Relaxed structures: Pnma GeSe(100) on P3221 SiO2(10-11)

4 cells of GeSe(100) on 2 of SiO2(10-11), with [010] along [2-1-1-3]; the film is strained by +1.2% and −4.8% in the plane and +0.8% along its normal. The learned potential PET-MAD placed the film on the substrate, for up to three pairs of terminations. DFT then relaxed up to 6 Å on each side of the interface, with the rest of the substrate held and the rest of the film rigid, and the same atoms of each slab alone.

The interface (40 Ge, 72 O, 40 Se and 36 Si atoms), relaxed in r2SCAN+rVV10:
188
Lattice="2.437 6.8404 0 -9.748 0 0 0 0 60.48" pbc="T T F"
O -6.531 0.142 7.22
O -1.657 0.142 7.22
O -6.568 5.485 7.367
O -1.694 5.485 7.367
Si -2.732 6.693 7.83
Si 2.142 6.693 7.83
O -8.046 3.316 7.952
O -3.172 3.316 7.952
Si -6.868 4.304 8.41
Si -1.994 4.304 8.41
O -9.238 1.047 8.565
O -4.364 1.047 8.565
Si -4.204 2.579 8.958
Si 0.67 2.579 8.958
O -5.615 3.442 8.974
O -0.741 3.442 8.974
O -7.765 5.482 9.409
O -2.891 5.482 9.409
O -8.293 2.608 10.407
O -3.419 2.608 10.407
O -6.335 0.697 10.778
O -1.461 0.697 10.778
Si -3.702 5.924 10.799
Si 1.172 5.924 10.799
O -5.158 5.261 11
O -0.284 5.261 11
Si -7.229 1.904 11.417
Si -2.355 1.904 11.417
O -6.204 3.045 11.996
O -1.33 3.045 11.996
O -7.618 5.372 11.975
O -2.744 5.372 11.975
Si -6.179 4.657 12.123
Si -1.305 4.657 12.123
O -8.073 1.264 12.633
O -3.199 1.264 12.633
O -5.636 5.041 13.591
O -0.762 5.041 13.591
Si -8.616 1.648 14.101
Si -3.742 1.648 14.101
O -3.767 3.26 14.228
O 1.107 3.26 14.228
O -5.219 1.033 14.296
O -0.345 1.033 14.296
Si -4.701 4.455 14.773
Si 0.173 4.455 14.773
O -7.656 1.036 15.249
O -2.782 1.036 15.249
O -3.767 5.65 15.318
O 1.107 5.65 15.318
Si -6.179 0.421 15.444
Si -1.305 0.421 15.444
O -5.636 3.869 15.954
O -0.762 3.869 15.954
O -5.636 0.805 16.912
O -0.762 0.805 16.912
Si -6.179 4.253 17.422
Si -1.305 4.253 17.422
O -6.204 5.864 17.549
O -1.33 5.864 17.549
O -7.656 3.638 17.617
O -2.782 3.638 17.617
Si -9.575 0.219 18.094
Si -4.701 0.219 18.094
O -8.641 1.414 18.639
O -3.767 1.414 18.639
O -5.219 3.641 18.571
O -0.345 3.641 18.571
Si -8.616 3.026 18.766
Si -3.742 3.026 18.766
O -3.199 6.474 19.276
O 1.675 6.474 19.276
O -8.073 3.41 20.234
O -3.199 3.41 20.234
Si -6.157 0.031 20.749
Si 1.085 6.815 20.735
O -6.174 1.641 20.893
O -0.374 6.142 20.862
O -5.23 6.337 20.904
O -1.436 1.575 20.953
Si -7.087 2.869 21.397
Si -2.343 2.809 21.466
O -6.085 4.052 21.813
O -2.767 6.227 21.89
O 2.064 6.187 21.855
O -1.38 3.979 22.03
Si -6.174 5.648 22.014
Si -1.286 5.596 22.085
O -3.322 2.308 22.668
O -7.964 2.45 22.691
O -5.691 5.989 23.492
O -0.599 6.037 23.471
Si -3.362 2.735 24.237
Si -8.114 2.816 24.26
O -3.868 4.247 24.34
O 1.214 4.356 24.462
Si -4.708 5.577 24.694
O -1.867 2.605 24.835
Si 0.21 5.592 24.807
O -3.626 6.78 24.788
O 0.587 1.756 24.879
O -6.709 2.55 25.036
O -4.257 1.743 25.149
O -1.344 0.029 25.316
Si -5.766 1.325 25.524
Si -0.868 1.55 25.53
O -0.845 5.168 25.922
O -5.565 5.417 26.025
Ge -1.473 4.725 27.564
Se -0.607 2.158 27.737
Ge -5.841 6.181 27.662
Se -6.061 0.839 27.757
Ge -7.066 3.163 28.242
Ge -2.878 1.018 28.32
Se -4.711 4.019 28.603
Se 0.732 5.649 28.604
Se -3.07 1.534 30.816
Se -7.478 3.08 30.773
Se -2.026 4.93 30.832
Se -6.24 6.606 30.849
Ge -4.247 3.839 31.075
Ge 1.288 5.428 31.07
Ge -5.11 0.235 31.644
Ge 0.249 1.869 31.647
Ge -1.632 0.874 33.851
Ge -5.897 2.584 33.851
Ge -0.414 4.295 33.851
Ge -4.679 6.005 33.851
Se -8.124 1.469 34.123
Se -2.641 3.179 34.123
Se -6.906 4.889 34.123
Se -1.423 6.599 34.123
Se -1.119 0.614 36.369
Se -5.384 2.324 36.369
Se 0.099 4.034 36.369
Se -4.165 5.744 36.369
Ge -4.378 0.017 36.643
Ge -8.643 1.727 36.643
Ge -3.159 3.437 36.643
Ge -7.424 5.147 36.643
Ge -2.792 1.291 39.348
Ge -7.056 3.001 39.348
Ge -1.573 4.711 39.348
Ge -5.838 6.421 39.348
Se -6.048 0.699 39.624
Se -0.565 2.409 39.624
Se -4.83 4.119 39.624
Se 0.654 5.829 39.624
Se -3.306 1.558 41.863
Se -7.57 3.268 41.863
Se -2.087 4.978 41.863
Se -6.352 6.688 41.863
Ge -5.533 0.442 42.14
Ge -0.05 2.152 42.14
Ge -4.314 3.862 42.14
Ge 1.169 5.573 42.14
Ge -1.632 0.874 44.845
Ge -5.897 2.584 44.845
Ge -0.414 4.295 44.845
Ge -4.679 6.005 44.845
Se -8.124 1.469 45.118
Se -2.641 3.179 45.118
Se -6.906 4.889 45.118
Se -1.423 6.599 45.118
Se -1.119 0.614 47.363
Se -5.384 2.324 47.363
Se 0.099 4.034 47.363
Se -4.165 5.744 47.363
Ge -4.378 0.017 47.637
Ge -8.643 1.727 47.637
Ge -3.159 3.437 47.637
Ge -7.424 5.147 47.637
Ge -2.769 1.345 50.479
Ge -7.034 3.055 50.479
Ge -1.551 4.766 50.479
Ge -5.815 6.476 50.479
Se -6.013 0.741 50.707
Se -0.53 2.451 50.707
Se -4.795 4.161 50.707
Se 0.688 5.871 50.707
Se -3.286 1.605 52.971
Se -7.551 3.315 52.971
Se -2.067 5.025 52.971
Se -6.332 6.736 52.971
Ge -5.525 0.492 53.198
Ge -0.042 2.202 53.198
Ge -4.306 3.912 53.198
Ge 1.177 5.622 53.198

The strained slab of Pnma GeSe(100) alone (40 Ge and 40 Se atoms), relaxed in r2SCAN+rVV10:
80
Lattice="2.437 6.8404 0 -9.748 0 0 0 0 38.4" pbc="T T F"
Ge -2.831 1.362 6.777
Ge -7.096 3.071 6.778
Ge -1.612 4.782 6.777
Ge -5.878 6.492 6.777
Se -6.08 0.765 6.993
Se -0.597 2.476 6.992
Se -4.862 4.186 6.993
Se 0.622 5.897 6.993
Se -3.33 1.617 9.262
Se -7.595 3.328 9.262
Se -2.111 5.038 9.262
Se -6.377 6.748 9.262
Ge -5.567 0.509 9.492
Ge -0.084 2.219 9.491
Ge -4.348 3.929 9.492
Ge 1.135 5.639 9.492
Ge -1.689 0.886 12.307
Ge -5.954 2.596 12.307
Ge -0.471 4.306 12.307
Ge -4.735 6.017 12.307
Se -8.181 1.481 12.579
Se -2.698 3.191 12.579
Se -6.963 4.901 12.579
Se -1.48 6.611 12.579
Se -1.176 0.626 14.825
Se -5.441 2.336 14.825
Se 0.042 4.046 14.825
Se -4.222 5.756 14.825
Ge -4.435 0.029 15.099
Ge -8.7 1.739 15.099
Ge -3.216 3.449 15.099
Ge -7.481 5.159 15.099
Ge -2.848 1.303 17.804
Ge -7.113 3.013 17.804
Ge -1.63 4.723 17.804
Ge -5.895 6.433 17.804
Se -6.105 0.711 18.08
Se -0.622 2.421 18.08
Se -4.886 4.131 18.08
Se 0.597 5.841 18.08
Se -3.362 1.57 20.319
Se -7.627 3.28 20.319
Se -2.144 4.99 20.319
Se -6.409 6.7 20.319
Ge -5.59 0.454 20.596
Ge -0.107 2.164 20.596
Ge -4.371 3.874 20.596
Ge 1.112 5.585 20.596
Ge -1.689 0.886 23.301
Ge -5.954 2.596 23.301
Ge -0.471 4.306 23.301
Ge -4.735 6.017 23.301
Se -8.181 1.481 23.574
Se -2.698 3.191 23.574
Se -6.963 4.901 23.574
Se -1.48 6.611 23.574
Se -1.176 0.626 25.819
Se -5.441 2.336 25.819
Se 0.042 4.046 25.819
Se -4.222 5.756 25.819
Ge -4.435 0.029 26.093
Ge -8.7 1.739 26.093
Ge -3.216 3.449 26.093
Ge -7.481 5.159 26.093
Ge -2.826 1.357 28.935
Ge -7.091 3.067 28.935
Ge -1.607 4.778 28.935
Ge -5.872 6.488 28.935
Se -6.07 0.753 29.163
Se -0.587 2.463 29.163
Se -4.852 4.173 29.163
Se 0.631 5.883 29.163
Se -3.343 1.617 31.427
Se -7.607 3.327 31.427
Se -2.124 5.037 31.427
Se -6.389 6.747 31.427
Ge -5.581 0.504 31.654
Ge -0.098 2.214 31.654
Ge -4.363 3.924 31.654
Ge 1.12 5.635 31.654

The interface (40 Ge, 72 O, 40 Se and 36 Si atoms), relaxed in r2SCAN+rVV10:
188
Lattice="2.437 6.8404 0 -9.748 0 0 0 0 60.48" pbc="T T F"
O -5.492 2.595 6.706
O -0.618 2.595 6.706
Si -6.115 3.105 7.999
Si -1.241 3.105 7.999
O -6.097 4.836 8.198
O -1.223 4.836 8.198
O -7.676 2.795 8.386
O -2.802 2.795 8.386
Si -6.719 5.871 9.161
Si -1.845 5.871 9.161
O -8.597 0.482 9.257
O -3.723 0.482 9.257
Si -8.653 2.146 9.448
Si -3.78 2.146 9.448
O -5.29 2.668 9.395
O -0.416 2.668 9.395
O -3.141 5.514 10.004
O 1.733 5.514 10.004
O -8.117 2.411 10.955
O -3.243 2.411 10.955
Si -3.751 5.906 11.478
Si 1.123 5.906 11.478
O -6.204 0.659 11.581
O -1.33 0.659 11.581
O -5.261 5.304 11.573
O -0.387 5.304 11.573
Si -7.153 1.862 12.107
Si -2.279 1.862 12.107
O -7.673 5.252 12.593
O -2.799 5.252 12.593
O -6.204 3.045 12.652
O -1.33 3.045 12.652
Si -6.179 4.657 12.779
Si -1.305 4.657 12.779
O -8.073 1.264 13.289
O -3.199 1.264 13.289
O -5.636 5.041 14.247
O -0.762 5.041 14.247
Si -8.616 1.648 14.757
Si -3.742 1.648 14.757
O -3.767 3.26 14.884
O 1.107 3.26 14.884
O -5.219 1.033 14.952
O -0.345 1.033 14.952
Si -4.701 4.455 15.429
Si 0.173 4.455 15.429
O -7.656 1.036 15.905
O -2.782 1.036 15.905
O -3.767 5.65 15.974
O 1.107 5.65 15.974
Si -6.179 0.421 16.1
Si -1.305 0.421 16.1
O -5.636 3.869 16.61
O -0.762 3.869 16.61
O -5.636 0.805 17.569
O -0.762 0.805 17.569
Si -6.179 4.253 18.078
Si -1.305 4.253 18.078
O -6.204 5.864 18.205
O -1.33 5.864 18.205
O -7.656 3.638 18.273
O -2.782 3.638 18.273
Si -9.575 0.219 18.75
Si -4.701 0.219 18.75
O -5.219 3.641 19.227
O -0.345 3.641 19.227
O -8.641 1.414 19.295
O -3.767 1.414 19.295
Si -8.616 3.026 19.422
Si -3.742 3.026 19.422
O -3.199 6.474 19.932
O 1.675 6.474 19.932
O -8.073 3.41 20.89
O -3.199 3.41 20.89
Si -6.246 0.036 21.362
Si -1.311 0.048 21.404
O -5.276 6.246 21.417
O -1.287 1.658 21.471
O -6.192 1.624 21.553
O -0.401 6.375 21.673
Si -2.225 2.836 22.044
Si -7.139 2.846 22.084
O -6.174 4.052 22.53
O -1.288 4.069 22.481
O 2.093 6.256 22.536
Si -6.173 5.651 22.646
O -2.939 6.202 22.719
Si -1.251 5.629 22.831
O -8.075 2.282 23.237
O -3.173 2.293 23.212
O -5.343 6.081 23.967
O -0.941 5.952 24.334
Si -3.792 5.931 24.376
Si -8.673 2.637 24.721
Si -3.636 2.823 24.682
O -3.361 4.439 24.687
O -0.357 1.909 24.766
O -5.215 2.587 24.837
O 0.932 4.229 24.861
O -5.799 0.169 25.43
Si -0.018 5.344 25.687
O -7.622 2.031 25.778
O -2.768 2.062 25.772
O 1.029 6.602 25.799
Si -1.305 1.35 25.977
Si -6.046 1.721 25.962
O -0.657 1.762 27.366
O -5.505 2.021 27.405
Ge -0.166 4.763 28.287
Ge -7.227 0.002 28.747
Ge -5.754 3.433 28.675
Se -3.45 0.266 28.759
Se -2.385 3.69 28.851
Ge -1.302 1.376 29.063
Se -7.158 6.104 29.074
Se -7.97 2.357 29.287
Se -5.003 2.812 31.092
Se -3.956 6.318 31.105
Ge -4.096 0.473 31.318
Ge -2.837 4.051 31.344
Se 0.266 4.778 31.5
Se -0.919 1.428 31.595
Ge -7.306 5.894 31.653
Ge -8.397 2.578 31.832
Ge -7.926 0.307 34.403
Ge -2.443 2.017 34.403
Ge -6.707 3.727 34.403
Ge -1.224 5.437 34.403
Se -5.699 1.423 34.675
Se -0.215 3.133 34.675
Se -4.48 4.843 34.675
Se 1.003 6.553 34.675
Se -8.439 0.568 36.921
Se -2.956 2.278 36.921
Se -7.221 3.988 36.921
Se -1.737 5.698 36.921
Ge -5.18 1.164 37.194
Ge 0.303 2.874 37.194
Ge -3.962 4.585 37.194
Ge 1.521 6.295 37.194
Ge -1.283 1.601 39.899
Ge -5.548 3.311 39.899
Ge -0.065 5.021 39.899
Ge -4.33 6.731 39.899
Se -3.51 0.483 40.176
Se -7.775 2.193 40.176
Se -2.292 3.903 40.176
Se -6.556 5.613 40.176
Se -0.769 1.334 42.415
Se -5.034 3.044 42.415
Se 0.449 4.754 42.415
Se -3.816 6.464 42.415
Ge -4.025 0.739 42.692
Ge -8.29 2.449 42.692
Ge -2.807 4.159 42.692
Ge -7.072 5.869 42.692
Ge -7.926 0.307 45.397
Ge -2.443 2.017 45.397
Ge -6.707 3.727 45.397
Ge -1.224 5.437 45.397
Se -5.699 1.423 45.669
Se -0.215 3.133 45.669
Se -4.48 4.843 45.669
Se 1.003 6.553 45.669
Se -8.439 0.568 47.915
Se -2.956 2.278 47.915
Se -7.221 3.988 47.915
Se -1.737 5.698 47.915
Ge -5.18 1.164 48.189
Ge 0.303 2.874 48.189
Ge -3.962 4.585 48.189
Ge 1.521 6.295 48.189
Ge -1.306 1.546 51.031
Ge -5.571 3.256 51.031
Ge -0.088 4.966 51.031
Ge -4.352 6.676 51.031
Se -3.545 0.441 51.259
Se -7.81 2.151 51.259
Se -2.326 3.861 51.259
Se -6.591 5.571 51.259
Se -0.789 1.286 53.523
Se -5.054 2.996 53.523
Se 0.429 4.707 53.523
Se -3.836 6.417 53.523
Ge -4.034 0.689 53.75
Ge -8.298 2.399 53.75
Ge -2.815 4.109 53.75
Ge -7.08 5.819 53.75
